Relaxed structures from a DFT study of a free-standing (111) film of 3 cation layers cut from polar orthorhombic (Pca21) Hf0.5Zr0.5O2; polar axis c, Hf and Zr in alternate planes, with 4 H2O taken up on each face per 45 Å² cell

They can include metastable forms, forms that only their symmetry keeps from distorting, and reference structures, such as a clean host or a free molecule. Many lattices were held, and may come from another functional. Learned potentials proposed many of the starting structures, and made any amorphous part.

A film (16 H, 6 Hf, 32 O and 6 Zr atoms), relaxed in r2SCAN+rVV10:
60
Lattice="7.1419 0 0 3.5415 6.3552 0 0 0 26.5" pbc="T T F"
H 3.439 5.034 7.024
H 4.681 2.25 7.591
H 2.339 3.266 7.641
H 7.907 3.234 7.695
O 3.538 4.324 7.663
O 5.582 1.991 7.845
H 5.893 4.948 7.81
O 1.55 2.675 7.857
H 6.004 2.906 7.936
H 0.741 0.547 8.058
H 8.506 5.835 8.073
O 6.593 4.392 8.171
O 1.078 0.163 8.876
O 8.742 5.853 9.005
O 3.657 2.564 9.5
Zr 3.507 4.74 9.767
Hf 5.28 1.407 10.116
Zr 1.865 1.767 10.064
O 6.965 2.52 10.101
Hf 7.167 4.62 10.195
O 3.411 0.27 10.692
O 9.022 3.832 10.716
O 5.182 4.517 10.8
O 6.515 0.023 11.105
O 4.709 2.029 11.982
O 1.638 1.523 12.063
O 7.22 4.587 12.341
Zr 3.487 0.47 12.907
Zr 5.375 3.709 12.949
O 3.377 4.465 12.981
Hf 7.156 0.232 13.088
Hf 8.814 3.403 13.117
O 6.938 2.262 13.577
O 5.399 5.781 13.68
O 5.214 0.043 13.805
O 2.917 2.065 14.186
O 8.145 4.032 14.94
O 5.202 3.475 14.98
O 7.281 0.317 15.295
Zr 6.97 2.418 15.733
O 3.308 0.108 16.006
Hf 5.163 5.33 16.01
Zr 8.918 5.731 15.985
Hf 3.557 2.29 16.155
O 3.302 4.336 16.33
O 5.371 1.426 16.537
O 1.568 2.147 16.897
O 6.313 3.909 17.17
H 1.414 1.325 17.461
H 7.036 4.34 17.685
O 4.754 6.163 17.884
O 8.531 5.199 17.968
H 9.087 4.463 18.254
H 3.958 5.883 18.348
O 3.803 2.615 18.384
H 4.721 2.898 18.513
H 3.673 1.731 18.908
H 2.549 0.099 19.048
H 7.6 6.139 19.06
O 3.387 0.375 19.476

A film (16 H, 6 Hf, 32 O and 6 Zr atoms), relaxed in r2SCAN+rVV10:
60
Lattice="7.1419 0 0 3.5415 6.3552 0 0 0 26.4" pbc="T T F"
H 3.766 5.024 7.006
H 6.304 2.064 7.432
H 4.822 2.591 7.512
H 2.313 3.332 7.524
O 3.78 4.265 7.6
O 5.4 1.812 7.664
H 7.891 3.536 7.72
O 8.62 2.872 7.799
H 5.745 4.351 7.77
H 8.475 5.895 8.005
O 6.597 4.699 8.074
H 5.285 6.152 8.254
O 1.04 0.176 8.811
O 8.76 5.816 8.922
O 3.622 2.557 9.42
Zr 3.499 4.737 9.704
O 6.917 2.528 9.928
Hf 5.24 1.39 10.024
Zr 1.815 1.78 9.96
Hf 7.15 4.623 10.104
O 3.398 0.269 10.602
O 8.996 3.839 10.658
O 5.172 4.482 10.719
O 6.523 0.042 11.006
O 4.707 2.018 11.892
O 1.612 1.53 11.961
O 7.194 4.588 12.257
Zr 3.468 0.472 12.812
Zr 5.357 3.708 12.863
O 3.363 4.47 12.883
Hf 7.141 0.238 12.999
Hf 8.797 3.41 13.019
O 6.924 2.266 13.489
O 5.379 5.787 13.589
O 5.196 0.039 13.707
O 2.902 2.07 14.087
O 8.131 4.035 14.849
O 5.184 3.48 14.892
O 7.263 0.321 15.204
Zr 6.955 2.423 15.642
O 3.289 0.113 15.914
Hf 5.145 5.334 15.922
Zr 8.9 5.734 15.891
Hf 3.539 2.294 16.06
O 3.285 4.34 16.24
O 5.353 1.43 16.442
O 1.551 2.149 16.806
O 6.296 3.913 17.081
H 1.398 1.329 17.371
H 7.02 4.345 17.595
O 4.737 6.166 17.796
O 8.512 5.205 17.875
H 9.069 4.469 18.161
O 3.787 2.614 18.291
H 3.94 5.888 18.258
H 4.705 2.895 18.421
H 3.656 1.732 18.818
H 2.531 0.1 18.967
H 7.581 6.141 18.975
O 3.37 0.376 19.394

A film (16 H, 6 Hf, 32 O and 6 Zr atoms), relaxed in r2SCAN+rVV10:
60
Lattice="7.1419 0 0 3.5415 6.3552 0 0 0 27.4" pbc="T T F"
H 3.441 5.024 7.016
H 4.68 2.25 7.581
H 2.339 3.257 7.634
H 7.908 3.227 7.691
O 3.54 4.314 7.656
O 5.579 1.988 7.837
H 5.897 4.943 7.804
O 1.55 2.666 7.852
H 6.005 2.901 7.929
H 0.752 0.538 8.05
H 8.504 5.828 8.066
O 6.596 4.386 8.165
O 1.084 0.154 8.869
O 8.741 5.848 8.998
O 3.656 2.556 9.497
Zr 3.507 4.732 9.758
Hf 5.28 1.401 10.105
Zr 1.863 1.759 10.059
O 6.966 2.513 10.092
Hf 7.163 4.616 10.19
O 3.415 0.264 10.694
O 9.02 3.829 10.711
O 5.181 4.507 10.789
O 6.523 0.018 11.093
O 4.727 2.015 11.978
O 1.639 1.521 12.056
O 7.213 4.578 12.338
Zr 3.489 0.469 12.912
Zr 5.374 3.693 12.951
O 3.378 4.463 12.973
Hf 7.154 0.236 13.07
Hf 8.809 3.404 13.105
O 6.958 2.251 13.603
O 5.39 5.783 13.667
O 5.223 0.038 13.796
O 2.935 2.079 14.164
O 8.172 4.04 14.932
O 5.204 3.5 14.967
O 7.274 0.271 15.306
Zr 7.031 2.402 15.785
O 3.31 0.08 15.913
Hf 5.172 5.307 15.939
Zr 8.922 5.736 15.956
Hf 3.472 2.279 16.154
O 5.351 1.435 16.501
O 3.309 4.352 16.457
O 1.568 2.1 16.852
O 6.31 3.905 17.185
H 7.006 4.362 17.708
H 1.389 0.822 17.774
O 4.964 6.181 17.948
O 8.399 5.441 18.005
H 4.915 2.641 18.335
H 7.887 6.193 18.326
O 3.967 2.433 18.413
H 4.299 5.838 18.586
H 3.574 3.236 18.837
H 9.491 5.052 18.913
O 3.195 4.797 19.456
H 2.977 4.908 20.384
